Relaxed point defects in CaMgSeS (R3m)

Each is one defect in a periodic cell, named by the atoms that it adds and removes. Nearby atoms may have rearranged, and its site needn't be the most stable one. Unless it was free, the lattice is the bulk crystal's, which may come from another functional.

Ca in place of one S atom (Ca13Mg12S11Se12, charge +1, atomic moments summing to 0.3 μB), loosely relaxed in r2SCAN+rVV10:
48
Lattice="-7.861 2.2693 -6.4207 -1.9652 -7.9424 -6.4207 -9.8262 1.1346 6.4207" pbc="T T T"
Ca -9.871 -5.705 -9.286
Mg -9.761 -2.807 -9.332
S -11.85 -2.183 -8.054
S -5.728 -5.657 -8.016
S -7.767 -2.132 -8.019
Ca -7.861 -4.536 -6.471
Ca -15.75 -4.53 -6.371
Ca -11.79 -4.503 -6.418
Ca -3.891 -4.515 -6.35
Ca -9.836 -1.122 -6.363
Ca -5.858 -1.11 -6.353
Se -11.968 -0.1 -4.673
Se -7.861 -6.804 -4.599
Se -13.777 -3.439 -4.59
Se -9.826 -3.404 -4.6
Se -5.912 -3.412 -4.602
Se -3.953 -6.843 -4.526
Se -17.694 -3.406 -4.489
Se -7.902 -0.003 -4.533
Mg -13.654 -5.671 -3.054
Mg -9.809 -5.661 -3.093
Mg -5.938 -5.648 -3.084
Mg -11.837 -2.364 -3.072
Mg -7.863 -2.312 -3.086
Mg -3.962 -2.285 -3.051
Mg -10.406 0.811 -3.057
Mg -13.865 1.147 -3.071
Mg -15.664 -2.234 -3.046
Mg -5.338 0.898 -2.91
S -7.904 -4.56 -1.653
S -9.846 -1.197 -1.654
S -11.864 2.29 -1.653
S -11.769 -4.54 -1.624
S -5.852 -1.222 -1.634
S -13.73 -1.117 -1.635
S -1.964 -1.131 -1.637
S -15.715 2.295 -1.625
Ca -5.998 -3.46 -0.003
Ca -9.835 -3.428 0.047
Ca -11.727 0.039 -0.007
Ca -7.83 -0.014 0.006
Ca -3.925 -0.012 0.059
Se -7.903 -2.268 1.831
Se -11.774 -2.147 1.794
Se -13.643 1.09 1.793
Se -9.786 1.159 1.826
Mg -9.776 -1.046 3.367
Ca -9.833 1.133 6.403

Ca in place of one S atom (Ca13Mg12S11Se12, charge -1, atomic moments summing to 0.4 μB), relaxed in r2SCAN+rVV10:
48
Lattice="-7.861 2.2693 -6.4207 -1.9652 -7.9424 -6.4207 -9.8262 1.1346 6.4207" pbc="T T T"
Ca -9.859 -5.695 -9.445
Mg -9.78 -2.852 -9.15
S -5.613 -5.619 -8.059
S -11.964 -2.121 -8.068
S -7.667 -2.049 -8.064
Ca -7.924 -4.568 -6.668
Ca -11.719 -4.518 -6.602
Ca -15.753 -4.519 -6.356
Ca -13.853 -1.187 -6.362
Ca -9.837 -1.17 -6.39
Ca -3.875 -4.508 -6.344
Ca -5.842 -1.098 -6.346
Se -5.946 -3.43 -4.668
Se -7.881 -6.791 -4.618
Se -3.998 -6.811 -4.595
Se -17.652 -3.382 -4.556
Se -13.72 -3.45 -4.621
Se -9.825 -3.427 -4.616
Se -11.908 -0.067 -4.647
Se -7.899 -0.057 -4.599
Mg -13.64 -5.665 -3.071
Mg -9.801 -5.656 -3.1
Mg -5.963 -5.632 -3.114
Mg -11.8 -2.373 -3.087
Mg -7.863 -2.343 -3.114
Mg -4.01 -2.312 -3.085
Mg -15.63 -2.214 -3.074
Mg -13.853 1.183 -3.087
Mg -10.387 0.816 -2.894
Mg -5.39 0.901 -2.735
S -7.899 -4.557 -1.657
S -1.971 -1.136 -1.653
S -11.754 -4.562 -1.634
S -9.906 -1.298 -1.633
S -5.854 -1.344 -1.644
S -13.711 -1.106 -1.64
S -15.726 2.32 -1.636
S -11.977 2.285 -1.635
Ca -7.813 0.051 -0.17
Ca -3.962 0.008 0.035
Ca -0.025 -0.013 -0.029
Ca -9.828 -3.438 0.064
Ca -11.744 0.028 0.05
Se -11.773 -2.193 1.85
Se -7.884 -2.213 1.799
Se -13.681 1.114 1.846
Se -9.769 1.17 1.784
Mg -9.762 -1.035 3.349

Ca in place of one S atom (Ca13Mg12S11Se12, charge -3, atomic moments summing to 0.3 μB), relaxed in r2SCAN+rVV10:
48
Lattice="-7.861 2.2693 -6.4207 -1.9652 -7.9424 -6.4207 -9.8262 1.1346 6.4207" pbc="T T T"
Ca -9.866 -5.695 -9.433
Mg -9.757 -2.854 -9.124
S -5.569 -5.593 -8.073
S -11.982 -2.121 -8.069
S -7.632 -2.024 -8.073
Ca -11.697 -4.602 -6.708
Ca -7.931 -4.577 -6.703
Ca -9.832 -1.194 -6.382
Ca -15.766 -4.499 -6.342
Ca -13.828 -1.174 -6.343
Se -5.947 -3.432 -4.665
Se -7.903 -6.785 -4.632
Se -4.001 -6.793 -4.621
Se -13.704 -3.453 -4.624
Se -17.663 -3.387 -4.579
Se -9.828 -3.449 -4.631
Se -7.88 -0.066 -4.619
Se -11.863 -0.039 -4.615
Mg -13.628 -5.672 -3.055
Mg -9.8 -5.656 -3.094
Mg -5.973 -5.654 -3.116
Mg -11.793 -2.385 -3.1
Mg -7.885 -2.343 -3.115
Mg -4.011 -2.314 -3.074
Mg -15.627 -2.212 -3.082
Mg -13.861 1.194 -3.102
Mg -10.36 0.834 -2.734
Mg -5.385 0.923 -2.705
S -7.887 -4.552 -1.661
S -11.755 -4.577 -1.627
S -9.945 -1.425 -1.648
S -5.865 -1.371 -1.648
S -2.002 -1.155 -1.629
S -13.707 -1.103 -1.642
S -15.74 2.325 -1.629
S -12.108 2.316 -1.649
Ca -7.869 0.117 -0.288
Ca -3.986 0.028 0.036
Ca -0.036 -0.02 -0.01
Ca -11.688 0.063 0.026
Ca -9.816 -3.457 0.076
Ca -13.685 -3.36 0.083
Ca -15.648 0.041 0.08
Se -7.88 -2.197 1.796
Se -9.775 1.166 1.831
Se -11.758 -2.179 1.853
Se -13.663 1.12 1.853
Mg -9.763 -1.021 3.365

Ca in place of one Se atom (Ca13Mg12S12Se11, charge +2), loosely relaxed in r2SCAN+rVV10:
48
Lattice="-7.861 2.2693 -6.4207 -1.9652 -7.9424 -6.4207 -9.8262 1.1346 6.4207" pbc="T T T"
Ca -7.879 -4.496 -10.014
Mg -10.403 -3.112 -9.476
S -9.763 -5.625 -8.219
S -5.981 -5.633 -8.222
S -7.88 -2.341 -8.189
S -11.936 -2.195 -7.989
Ca -15.79 -4.528 -6.481
Ca -11.781 -4.553 -6.433
Ca -7.851 -4.533 -6.375
Ca -9.837 -1.123 -6.422
Ca -13.851 -1.18 -6.343
Se -7.862 -6.821 -4.651
Se -3.925 -6.821 -4.659
Se -13.764 -3.451 -4.62
Se -9.829 -3.406 -4.648
Se -5.872 -3.396 -4.631
Se -11.812 -0.011 -4.617
Se -7.857 0.007 -4.648
Mg -13.736 -5.693 -3.127
Mg -9.825 -5.678 -3.11
Mg -5.983 -5.67 -3.113
Mg -11.697 -2.266 -3.115
Mg -7.891 -2.344 -3.114
Mg -3.928 -2.273 -3.103
Mg -15.164 -1.987 -3.057
Mg -5.892 0.526 -3.076
Mg -9.856 1.115 -3.12
Mg -13.705 1.204 -3.106
S -7.877 -4.555 -1.724
S -11.825 -4.52 -1.731
S -9.78 -1.133 -1.689
S -1.973 -1.139 -1.704
S -15.715 2.225 -1.732
S -11.765 2.305 -1.686
S -5.902 -1.278 -1.586
S -13.6 -1.053 -1.592
Ca -11.731 -6.785 -0.095
Ca -9.839 -3.471 -0.08
Ca -13.755 -3.409 -0.041
Ca -15.72 -0.001 -0.043
Ca -11.707 0.039 0.023
Ca -7.863 0.003 -0.012
Ca -3.929 -0.018 -0.012
Se -11.776 -2.297 1.792
Se -7.909 -2.287 1.818
Se -13.749 1.129 1.783
Se -9.795 1.14 1.798
Mg -9.827 -1.122 3.308

Ca in place of one Se atom (Ca13Mg12S12Se11, charge +4), loosely relaxed in r2SCAN+rVV10:
48
Lattice="-7.861 2.2693 -6.4207 -1.9652 -7.9424 -6.4207 -9.8262 1.1346 6.4207" pbc="T T T"
Ca -7.858 -4.471 -9.95
Mg -10.422 -3.131 -9.399
S -9.711 -5.589 -8.253
S -6.01 -5.606 -8.23
S -7.868 -2.37 -8.184
S -11.965 -2.207 -7.969
Ca -15.591 -4.658 -6.653
Ca -11.764 -4.539 -6.395
Ca -9.851 -1.131 -6.41
Ca -7.857 -4.533 -6.331
Ca -13.851 -1.187 -6.317
Se -3.818 -6.828 -4.7
Se -7.803 0.114 -4.684
Se -7.846 -6.834 -4.62
Se -13.882 -3.462 -4.612
Se -9.831 -3.383 -4.611
Se -5.874 -3.401 -4.604
Se -11.814 -0.013 -4.622
Mg -13.767 -5.693 -3.156
Mg -9.822 1.136 -3.173
Mg -9.815 -5.674 -3.118
Mg -5.963 -5.659 -3.104
Mg -7.867 -2.322 -3.111
Mg -3.981 -2.3 -3.093
Mg -11.716 -2.226 -3.127
Mg -13.677 1.17 -3.115
Mg -5.906 0.525 -2.983
Mg -15.151 -1.982 -2.937
S -2.055 -1.187 -1.777
S -11.812 -4.528 -1.705
S -9.754 -1.032 -1.738
S -15.713 2.243 -1.702
S -11.667 2.275 -1.733
S -7.925 -4.582 -1.649
S -5.928 -1.298 -1.558
S -13.561 -1.033 -1.562
Ca -9.859 -3.24 -0.25
Ca -13.752 -3.402 -0.023
Ca -15.71 -0.005 -0.024
Ca -7.847 0.011 0.027
Ca -3.94 -0.03 0.005
Ca -11.694 0.044 0.057
Se -11.743 -2.388 1.79
Se -7.983 -2.399 1.824
Se -9.792 1.139 1.825
Se -13.803 1.2 1.78
Mg -9.842 -1.156 3.281
Ca -9.957 1.053 6.13

Ca in place of one Se atom (Ca13Mg12S12Se11, charge -2), loosely relaxed in r2SCAN+rVV10:
48
Lattice="-7.861 2.2693 -6.4207 -1.9652 -7.9424 -6.4207 -9.8262 1.1346 6.4207" pbc="T T T"
Ca -9.627 -5.583 -12.571
Mg -10.359 -3.29 -9.691
S -9.817 -5.649 -8.182
S -5.883 -5.587 -8.143
S -11.917 -2.252 -8.114
S -7.853 -2.253 -8.067
Ca -11.763 -4.557 -6.474
Ca -9.887 -1.163 -6.486
Ca -7.869 -4.543 -6.436
Ca -15.873 -4.577 -6.337
Se -4.156 -6.874 -4.67
Se -13.727 -3.435 -4.658
Se -8.021 -0.175 -4.657
Se -7.908 -6.832 -4.647
Se -9.851 -3.449 -4.635
Se -5.885 -3.416 -4.638
Se -11.839 -0.014 -4.649
Ca -17.497 -3.11 -3.552
Mg -5.968 0.746 -3.397
Mg -13.76 -5.699 -3.057
Mg -9.853 -5.701 -3.064
Mg -6.017 -5.683 -3.107
Mg -7.89 -2.36 -3.123
Mg -11.684 -2.273 -3.117
Mg -3.897 -2.264 -3.121
Mg -9.843 1.122 -3.105
Mg -13.711 1.208 -3.092
Mg -15.021 -1.986 -3.022
S -11.84 -4.551 -1.723
S -7.908 -4.578 -1.708
S -9.796 -1.161 -1.686
S -5.923 -1.19 -1.732
S -15.732 2.224 -1.711
S -11.806 2.299 -1.672
S -1.939 -1.123 -1.646
S -13.518 -1.025 -1.575
Ca -7.848 0.014 -0.066
Ca -3.984 -0.004 -0.109
Ca -9.914 -3.475 -0.036
Ca -13.723 -3.427 0.005
Ca -5.965 -3.42 -0.036
Ca -15.709 0.022 0.003
Ca -11.666 0.052 0.026
Se -7.894 -2.329 1.807
Se -11.797 -2.196 1.802
Se -13.626 1.01 1.789
Se -9.773 1.138 1.815
Mg -9.845 -1.14 3.383

Ca in place of one Se atom (Ca13Mg12S12Se11, charge +3, atomic moments summing to 0.3 μB), loosely relaxed in r2SCAN+rVV10:
48
Lattice="-7.861 2.2693 -6.4207 -1.9652 -7.9424 -6.4207 -9.8262 1.1346 6.4207" pbc="T T T"
Ca -7.853 -4.473 -10.015
Mg -10.415 -3.131 -9.421
S -9.734 -5.604 -8.263
S -5.993 -5.608 -8.233
S -7.864 -2.358 -8.19
S -11.951 -2.194 -7.977
Ca -15.723 -4.579 -6.57
Ca -11.78 -4.537 -6.418
Ca -7.86 -4.537 -6.366
Ca -9.843 -1.122 -6.42
Ca -13.848 -1.183 -6.331
Se -3.873 -6.826 -4.677
Se -7.832 0.06 -4.664
Se -7.852 -6.832 -4.643
Se -13.84 -3.457 -4.612
Se -9.833 -3.391 -4.637
Se -5.873 -3.4 -4.614
Se -11.814 -0.013 -4.618
Mg -13.753 -5.696 -3.136
Mg -9.816 -5.674 -3.129
Mg -5.974 -5.67 -3.106
Mg -7.884 -2.333 -3.111
Mg -3.941 -2.28 -3.095
Mg -11.701 -2.242 -3.113
Mg -9.851 1.118 -3.14
Mg -13.686 1.189 -3.105
Mg -15.148 -1.977 -2.971
Mg -5.911 0.526 -3.012
S -7.891 -4.56 -1.711
S -11.829 -4.521 -1.743
S -1.994 -1.151 -1.723
S -9.77 -1.094 -1.699
S -15.715 2.223 -1.742
S -11.728 2.292 -1.694
S -5.909 -1.293 -1.569
S -13.575 -1.039 -1.563
Ca -9.858 -3.39 -0.168
Ca -13.748 -3.407 -0.032
Ca -15.714 0.001 -0.031
Ca -11.705 0.037 0.05
Ca -7.85 -0.004 0.002
Ca -3.931 -0.026 -0.008
Se -11.762 -2.353 1.798
Se -7.956 -2.357 1.823
Se -9.791 1.141 1.805
Se -13.786 1.168 1.789
Mg -9.839 -1.139 3.3
Ca -9.823 1.128 6.241

Ca in place of one Se atom (Ca13Mg12S12Se11, charge +1, atomic moments summing to 0.4 μB), relaxed in r2SCAN+rVV10:
48
Lattice="-7.861 2.2693 -6.4207 -1.9652 -7.9424 -6.4207 -9.8262 1.1346 6.4207" pbc="T T T"
Mg -10.57 -3.38 -9.508
S -9.783 -5.6 -8.222
S -5.924 -5.563 -8.225
S -11.956 -2.219 -8.012
S -7.84 -2.178 -7.953
Ca -11.746 -4.599 -6.452
Ca -19.58 -4.537 -6.392
Ca -15.792 -4.548 -6.374
Ca -7.841 -4.513 -6.419
Ca -9.869 -1.126 -6.423
Se -7.892 -6.852 -4.67
Se -4.093 -6.899 -4.725
Se -13.652 -3.485 -4.692
Se -9.817 -3.434 -4.632
Se -5.858 -3.437 -4.613
Se -11.856 -0.006 -4.636
Se -7.918 -0.04 -4.64
Ca -17.678 -2.72 -3.636
Mg -7.851 -2.303 -3.156
Mg -5.923 0.915 -3.216
Mg -13.725 -5.72 -3.114
Mg -9.825 -5.712 -3.111
Mg -6.043 -5.711 -3.101
Mg -11.675 -2.266 -3.143
Mg -3.911 -2.286 -3.104
Mg -9.874 1.106 -3.138
Mg -13.719 1.177 -3.072
Mg -14.991 -2.207 -3.024
S -11.825 -4.561 -1.727
S -7.883 -4.569 -1.72
S -5.929 -1.172 -1.706
S -9.794 -1.106 -1.718
S -1.961 -1.136 -1.685
S -15.692 2.239 -1.694
S -11.785 2.274 -1.668
S -13.562 -1.076 -1.564
Ca -9.853 -3.396 -0.206
Ca -3.988 -0.016 -0.125
Ca -13.741 -3.439 -0.009
Ca -5.995 -3.411 0.017
Ca -15.689 0.006 0.029
Ca -7.86 -0.017 -0.04
Ca -11.691 0.001 0.059
Se -11.728 -2.422 1.837
Se -7.956 -2.418 1.843
Se -13.683 1.067 1.806
Se -9.775 1.084 1.813
Mg -9.817 -1.163 3.404

Ca in place of one Se atom (Ca13Mg12S12Se11, charge -1, atomic moments summing to 0.4 μB), loosely relaxed in r2SCAN+rVV10:
48
Lattice="-7.861 2.2693 -6.4207 -1.9652 -7.9424 -6.4207 -9.8262 1.1346 6.4207" pbc="T T T"
Mg -10.544 -3.406 -9.545
S -9.831 -5.616 -8.188
S -5.866 -5.569 -8.172
S -11.957 -2.239 -8.04
S -7.819 -2.178 -7.954
Ca -11.772 -4.606 -6.453
Ca -9.878 -1.14 -6.45
Ca -7.835 -4.52 -6.448
Ca -15.871 -4.524 -6.261
Ca -19.497 -4.49 -6.247
Se -4.152 -6.905 -4.7
Se -7.895 -6.848 -4.676
Se -13.638 -3.46 -4.69
Se -9.818 -3.452 -4.645
Se -5.856 -3.433 -4.622
Se -8.005 -0.118 -4.634
Se -11.864 -0.008 -4.648
Ca -17.667 -2.723 -3.664
Mg -5.928 0.982 -3.422
Mg -7.849 -2.318 -3.156
Mg -13.711 -5.724 -3.084
Mg -9.834 -5.718 -3.094
Mg -6.048 -5.715 -3.093
Mg -11.681 -2.275 -3.149
Mg -3.888 -2.286 -3.103
Mg -9.875 1.112 -3.118
Mg -13.74 1.174 -3.074
Mg -15.013 -2.235 -3.001
S -11.825 -4.56 -1.747
S -7.885 -4.569 -1.738
S -5.922 -1.152 -1.74
S -9.807 -1.118 -1.721
S -1.938 -1.137 -1.655
S -15.695 2.247 -1.697
S -11.818 2.272 -1.665
S -13.566 -1.077 -1.569
Ca -9.856 -3.401 -0.195
Ca -7.854 -0.008 -0.063
Ca -3.983 -0.007 -0.148
Ca -13.708 -3.453 0.012
Ca -6.004 -3.405 -0.009
Ca -11.68 0.005 0.032
Ca -15.691 0.054 0.055
Se -11.725 -2.375 1.841
Se -7.937 -2.382 1.829
Se -13.595 1.001 1.818
Se -9.772 1.082 1.812
Mg -9.816 -1.154 3.418

Ca in place of one Se atom (Ca13Mg12S12Se11, charge -3, atomic moments summing to 0.3 μB), relaxed in r2SCAN+rVV10:
48
Lattice="-7.861 2.2693 -6.4207 -1.9652 -7.9424 -6.4207 -9.8262 1.1346 6.4207" pbc="T T T"
Ca -9.588 -5.54 -12.481
Mg -10.179 -3.202 -9.769
S -6.04 -6.026 -8.132
S -9.855 -5.679 -8.124
S -11.91 -2.251 -8.127
S -8.241 -2.217 -8.123
Ca -11.767 -4.523 -6.463
Ca -7.807 -4.51 -6.519
Ca -15.868 -4.61 -6.37
Ca -9.925 -1.108 -6.438
Se -4.129 -6.807 -4.677
Se -7.963 -0.173 -4.672
Se -7.9 -6.804 -4.638
Se -13.795 -3.442 -4.609
Se -9.838 -3.448 -4.637
Se -5.922 -3.424 -4.634
Se -11.855 -0.037 -4.619
Ca -17.264 -3.145 -3.423
Mg -5.873 0.738 -3.381
Mg -5.975 -5.666 -3.104
Mg -11.627 -2.283 -3.062
Mg -7.886 -2.342 -3.107
Mg -3.912 -2.264 -3.126
Mg -9.787 1.156 -3.124
Mg -13.687 1.276 -3.057
Mg -13.837 -5.768 -3.05
Mg -9.858 -5.697 -3.012
Mg -14.893 -1.803 -2.942
S -7.909 -4.569 -1.713
S -11.876 -4.545 -1.713
S -9.736 -1.17 -1.676
S -5.935 -1.244 -1.711
S -1.954 -1.133 -1.653
S -15.765 2.193 -1.712
S -11.771 2.356 -1.675
S -13.277 -0.863 -1.619
Ca -13.92 -3.37 -0.191
Ca -15.77 -0.162 -0.189
Ca -9.957 -3.503 0.044
Ca -5.994 -3.459 -0.034
Ca -3.954 -0.1 -0.026
Ca -7.827 0.011 -0.047
Ca -11.564 0.118 0.041
Se -11.901 -2.13 1.69
Se -13.669 0.954 1.689
Se -7.916 -2.296 1.81
Se -9.758 1.167 1.858
Mg -9.946 -1.166 3.37

Mg in place of one S atom (Ca12Mg13S11Se12, charge +2), loosely relaxed in r2SCAN+rVV10:
48
Lattice="-7.861 2.2693 -6.4207 -1.9652 -7.9424 -6.4207 -9.8262 1.1346 6.4207" pbc="T T T"
Mg -9.797 -2.863 -9.462
Mg -9.827 -5.671 -9.262
S -5.841 -5.692 -8.014
S -11.782 -2.219 -8.044
S -7.851 -2.209 -8.013
Ca -15.749 -4.544 -6.382
Ca -11.799 -4.512 -6.416
Ca -7.851 -4.533 -6.393
Ca -3.908 -4.53 -6.375
Ca -5.876 -1.117 -6.373
Ca -9.821 -1.098 -6.341
Se -7.857 -6.816 -4.606
Se -13.794 -3.435 -4.591
Se -9.833 -3.395 -4.606
Se -5.895 -3.404 -4.571
Se -11.929 -0.078 -4.648
Se -3.853 -6.843 -4.427
Se -17.756 -3.441 -4.417
Se -7.853 0.086 -4.429
Mg -13.671 -5.681 -3.072
Mg -9.813 -5.664 -3.099
Mg -5.936 -5.665 -3.061
Mg -11.846 -2.343 -3.076
Mg -7.873 -2.304 -3.061
Mg -10.282 0.875 -3.089
Mg -13.849 1.128 -3.074
Mg -3.928 -2.266 -3.049
Mg -15.685 -2.247 -3.038
Mg -5.417 0.892 -3.041
S -9.833 -1.173 -1.659
S -11.833 2.288 -1.662
S -7.898 -4.557 -1.638
S -11.786 -4.543 -1.637
S -13.77 -1.14 -1.64
S -5.85 -1.149 -1.622
S -1.955 -1.125 -1.637
S -15.726 2.281 -1.635
Ca -9.847 -3.424 0.036
Ca -5.959 -3.441 -0.007
Ca -11.752 0.028 -0.049
Ca -7.842 -0.014 0.005
Ca -3.898 -0.009 0.079
Se -7.907 -2.283 1.829
Se -11.782 -2.144 1.768
Se -13.646 1.084 1.771
Se -9.785 1.16 1.793
Mg -9.792 -1.055 3.35
Ca -9.83 1.137 6.415

Mg in place of one S atom (Ca12Mg13S11Se12, charge +4), loosely relaxed in r2SCAN+rVV10:
48
Lattice="-7.861 2.2693 -6.4207 -1.9652 -7.9424 -6.4207 -9.8262 1.1346 6.4207" pbc="T T T"
Mg -9.852 -5.683 -9.989
Mg -9.772 -2.77 -9.447
S -5.888 -5.67 -7.966
S -11.763 -2.281 -8.03
S -7.86 -2.259 -7.968
Ca -15.745 -4.552 -6.41
Ca -9.845 -1.112 -6.35
Ca -7.72 -4.454 -6.215
Ca -11.929 -4.438 -6.245
Se -11.965 -0.099 -4.664
Se -7.857 -6.812 -4.597
Se -9.83 -3.396 -4.595
Se -13.871 -3.413 -4.535
Se -5.832 -3.367 -4.492
Se -3.911 -6.818 -4.449
Se -17.727 -3.427 -4.372
Se -7.86 0.029 -4.445
Mg -13.681 -5.675 -3.084
Mg -9.805 -5.66 -3.1
Mg -11.868 -2.332 -3.073
Mg -10.375 0.817 -3.089
Mg -13.85 1.104 -3.074
Mg -5.955 -5.65 -3.008
Mg -7.87 -2.329 -3.009
Mg -3.9 -2.247 -3.042
Mg -5.323 0.869 -3.027
Mg -15.671 -2.238 -2.929
S -11.798 -4.517 -1.654
S -1.982 -1.144 -1.661
S -15.708 2.256 -1.652
S -7.91 -4.563 -1.641
S -13.738 -1.12 -1.622
S -9.781 -1.126 -1.65
S -5.897 -1.102 -1.607
S -11.763 2.305 -1.648
Ca -5.99 -3.459 -0.016
Ca -13.718 -3.365 0.042
Ca -9.854 -3.414 0.012
Ca -15.674 0.015 0.042
Ca -11.714 0.043 -0.043
Ca -3.923 -0.025 0.068
Ca -7.846 -0.166 0.176
Se -11.763 -2.126 1.757
Se -13.617 1.09 1.754
Se -9.76 1.174 1.793
Se -7.926 -2.363 1.885
Mg -9.789 -1.067 3.336
Ca -9.837 1.132 6.205

Mg in place of one S atom (Ca12Mg13S11Se12, charge -2), loosely relaxed in r2SCAN+rVV10:
48
Lattice="-7.861 2.2693 -6.4207 -1.9652 -7.9424 -6.4207 -9.8262 1.1346 6.4207" pbc="T T T"
Mg -9.805 -3.014 -9.27
Mg -9.834 -5.674 -8.841
S -5.639 -5.618 -8.071
S -11.921 -2.133 -8.075
S -7.687 -2.074 -8.074
Ca -11.734 -4.581 -6.666
Ca -7.903 -4.56 -6.669
Ca -13.792 -1.153 -6.361
Ca -9.813 -1.173 -6.384
Ca -15.781 -4.508 -6.338
Ca -3.869 -4.531 -6.341
Ca -5.861 -1.083 -6.343
Ca -7.885 2.257 -6.314
Se -7.907 -6.784 -4.653
Se -9.83 -3.454 -4.654
Se -5.944 -3.43 -4.66
Se -13.715 -3.443 -4.628
Se -11.832 -0.023 -4.592
Se -3.944 -6.814 -4.521
Se -17.706 -3.416 -4.497
Se -7.873 -0.007 -4.521
Mg -9.813 -5.662 -3.087
Mg -5.972 -5.661 -3.108
Mg -11.79 -2.37 -3.082
Mg -7.89 -2.339 -3.109
Mg -3.985 -2.298 -3.061
Mg -15.646 -2.225 -3.076
Mg -13.845 1.188 -3.081
Mg -13.647 -5.678 -3.048
Mg -10.17 0.94 -2.866
Mg -5.55 0.963 -2.85
S -9.915 -1.394 -1.655
S -5.842 -1.311 -1.652
S -12.063 2.323 -1.652
S -11.762 -4.596 -1.621
S -7.888 -4.55 -1.648
S -13.725 -1.113 -1.642
S -1.965 -1.132 -1.619
S -15.761 2.328 -1.623
Ca -7.87 0.075 -0.246
Ca -3.958 0.033 0.037
Ca -11.705 0.051 -0.025
Ca -9.833 -3.464 0.087
Se -7.875 -2.211 1.793
Se -13.681 1.117 1.849
Se -9.782 1.161 1.8
Se -11.771 -2.192 1.85
Mg -9.778 -1.035 3.372

Mg in place of one S atom (Ca12Mg13S11Se12, charge +3, atomic moments summing to 0.3 μB), loosely relaxed in r2SCAN+rVV10:
48
Lattice="-7.861 2.2693 -6.4207 -1.9652 -7.9424 -6.4207 -9.8262 1.1346 6.4207" pbc="T T T"
Mg -9.832 -5.676 -9.581
Mg -9.789 -2.807 -9.456
S -5.861 -5.685 -7.992
S -11.775 -2.244 -8.037
S -7.857 -2.23 -7.993
Ca -15.754 -4.548 -6.393
Ca -3.9 -4.514 -6.376
Ca -5.861 -1.118 -6.376
Ca -11.857 -4.479 -6.342
Ca -7.789 -4.495 -6.316
Ca -9.834 -1.101 -6.342
Se -11.951 -0.091 -4.654
Se -7.861 -6.811 -4.605
Se -13.825 -3.428 -4.57
Se -9.83 -3.4 -4.604
Se -5.87 -3.388 -4.538
Se -3.861 -6.841 -4.43
Se -17.755 -3.439 -4.398
Se -7.855 0.078 -4.432
Mg -13.672 -5.68 -3.077
Mg -9.815 -5.665 -3.093
Mg -11.855 -2.342 -3.076
Mg -10.336 0.845 -3.091
Mg -13.854 1.12 -3.075
Mg -5.942 -5.659 -3.041
Mg -7.873 -2.312 -3.042
Mg -3.915 -2.258 -3.043
Mg -15.681 -2.243 -2.995
Mg -5.361 0.872 -3.034
S -9.813 -1.152 -1.655
S -11.805 2.294 -1.655
S -7.901 -4.559 -1.644
S -11.794 -4.534 -1.641
S -13.755 -1.132 -1.637
S -5.869 -1.129 -1.617
S -1.962 -1.13 -1.646
S -15.721 2.269 -1.641
Ca -9.852 -3.422 0.025
Ca -5.975 -3.448 -0.011
Ca -11.737 0.033 -0.048
Ca -7.844 -0.084 0.079
Ca -3.907 -0.021 0.078
Se -11.774 -2.128 1.76
Se -13.627 1.082 1.76
Se -9.773 1.166 1.787
Se -7.917 -2.315 1.851
Mg -9.791 -1.056 3.344
Ca -9.827 1.137 6.341

Mg in place of one S atom (Ca12Mg13S11Se12, charge +1, atomic moments summing to 0.3 μB), loosely relaxed in r2SCAN+rVV10:
48
Lattice="-7.861 2.2693 -6.4207 -1.9652 -7.9424 -6.4207 -9.8262 1.1346 6.4207" pbc="T T T"
Ca -9.827 -5.672 -12.818
Mg -9.834 -2.903 -9.377
Mg -9.765 -5.635 -9.12
S -5.778 -5.684 -8.03
S -11.844 -2.167 -8.045
S -7.813 -2.158 -8.032
Ca -7.895 -4.556 -6.502
Ca -11.762 -4.508 -6.48
Ca -15.755 -4.532 -6.369
Ca -3.909 -4.546 -6.361
Ca -13.842 -1.182 -6.405
Ca -9.822 -1.101 -6.358
Ca -5.892 -1.11 -6.361
Se -7.862 -6.804 -4.618
Se -13.768 -3.444 -4.6
Se -9.825 -3.405 -4.618
Se -5.931 -3.423 -4.611
Se -11.925 -0.076 -4.633
Se -3.884 -6.869 -4.46
Se -7.89 0.069 -4.463
Se -17.749 -3.437 -4.418
Mg -13.668 -5.678 -3.064
Mg -9.817 -5.666 -3.101
Mg -5.93 -5.66 -3.082
Mg -11.828 -2.345 -3.071
Mg -7.868 -2.302 -3.083
Mg -3.956 -2.281 -3.051
Mg -10.238 0.899 -3.102
Mg -13.843 1.144 -3.07
Mg -15.679 -2.242 -3.047
Mg -5.469 0.88 -2.956
S -7.903 -4.561 -1.65
S -9.842 -1.178 -1.655
S -11.841 2.281 -1.656
S -11.772 -4.546 -1.631
S -5.837 -1.227 -1.624
S -13.755 -1.132 -1.634
S -1.944 -1.12 -1.644
S -15.721 2.295 -1.63
Ca -7.822 0.015 -0.059
Ca -9.84 -3.434 0.05
Ca -11.749 0.027 -0.023
Ca -3.9 -0.01 0.063
Se -7.902 -2.256 1.819
Se -11.786 -2.17 1.795
Se -13.669 1.092 1.796
Se -9.781 1.163 1.778
Mg -9.787 -1.052 3.356
